Relaxed point defects in CsLuCdTe3 (Cmcm)

Each is one defect in a periodic cell, named by the atoms that it adds and removes. Nearby atoms may have rearranged, and its site needn't be the most stable one. Unless it was free, the lattice is the bulk crystal's, which may come from another functional.

One interstitial H atom (Cd8Cs8HLu8Te24, charge +1), relaxed in r2SCAN+rVV10:
49
Lattice="6.6528 8.3722 0 4.4352 0 11.6598 11.0879 -8.3722 0" pbc="T T T"
Lu 8.874 -0.016 0.005
Te 6.642 2.043 0.439
Te 8.878 -6.286 0.461
Te 11.076 2.049 0.507
Te 2.219 2.05 0.453
Cs 11.129 -4.137 2.784
Cs 4.424 4.214 2.832
Te 4.416 -1.079 2.905
Te 8.814 -1.086 2.913
Te 17.758 -1.067 2.917
Te 13.379 -1.032 2.919
Cd 11.079 0.648 2.9
Cd 2.219 0.73 2.898
Cd 6.61 0.719 2.871
Cd 15.589 0.758 2.887
Cs 8.876 4.166 2.92
Cs 13.255 4.153 2.929
Te 13.314 -6.286 5.334
Te 6.559 2.119 5.299
Te 15.648 2.158 5.318
Te 11.083 1.827 5.418
Lu 4.38 -0.012 5.821
Lu 17.805 -0.01 5.825
Lu 8.589 0.052 5.786
Lu 13.586 0.089 5.789
Te 11.092 -1.86 6.217
Te 6.599 -2.121 6.314
Te 15.562 -2.088 6.315
Te 8.866 6.284 6.31
H 11.114 -3.509 6.553
Cd 19.958 -0.722 8.743
Te 8.815 1.014 8.711
Te 13.342 1.039 8.728
Te 4.436 1.05 8.726
Te 17.758 1.082 8.736
Cs 13.37 -4.213 8.807
Cd 6.606 -0.778 8.762
Cd 11.083 -0.666 8.804
Cd 15.57 -0.727 8.753
Cs 11.054 4.128 8.759
Cs 6.676 4.156 8.776
Cs 15.486 4.158 8.835
Te 11.092 -2.102 11.154
Te 15.546 -2.059 11.183
Te 19.96 -2.064 11.171
Te 13.288 6.271 11.193
Lu 8.845 -0.029 11.654
Lu 17.761 0.014 11.651
Lu 11.086 8.363 11.652

One interstitial H atom (Cd8Cs8HLu8Te24, atomic moments summing to 0.6 μB), relaxed in r2SCAN+rVV10:
49
Lattice="6.6528 8.3722 0 4.4352 0 11.6598 11.0879 -8.3722 0" pbc="T T T"
Lu 4.419 -0.079 0.014
Lu 8.896 0.003 0.022
Lu 13.334 -0.03 0.016
Lu 6.661 8.352 0.027
Te 8.899 -6.321 0.501
Te 2.227 2.036 0.506
Te 6.494 2.098 0.519
Te 11.23 2.09 0.491
H 8.715 1.861 0.796
Cs 6.695 -4.161 2.941
Cs 11.092 -4.169 2.912
Te 4.425 -1.103 2.944
Te 13.315 -1.061 2.946
Te 17.747 -1.083 2.945
Te 8.881 -1.031 2.934
Cd 2.221 0.699 2.937
Cd 6.616 0.684 2.945
Cd 11.117 0.732 2.927
Cd 15.542 0.71 2.932
Cs 8.863 4.143 2.923
Cs 15.503 -4.173 2.976
Te 13.315 -6.321 5.368
Te 6.649 2.061 5.367
Te 11.106 2.08 5.368
Te 15.551 2.069 5.362
Lu 4.436 -0.014 5.864
Lu 8.882 0.013 5.853
Lu 13.32 0.022 5.853
Lu 17.748 -0.007 5.855
Te 6.665 -2.068 6.33
Te 15.518 -2.056 6.35
Te 11.1 -2.049 6.323
Te 8.864 6.297 6.341
Cs 8.892 -4.194 8.744
Cs 11.088 4.178 8.741
Cs 13.322 -4.2 8.763
Cd 6.655 -0.726 8.769
Cd 11.102 -0.711 8.764
Cd 15.53 -0.699 8.776
Cd 19.957 -0.731 8.78
Te 4.435 1.052 8.77
Te 8.874 1.055 8.773
Te 13.311 1.087 8.786
Te 17.755 1.067 8.766
Cs 6.655 4.165 8.774
Te 11.11 -2.081 11.187
Te 15.545 -2.073 11.195
Te 19.983 -2.091 11.207
Te 13.293 6.26 11.184
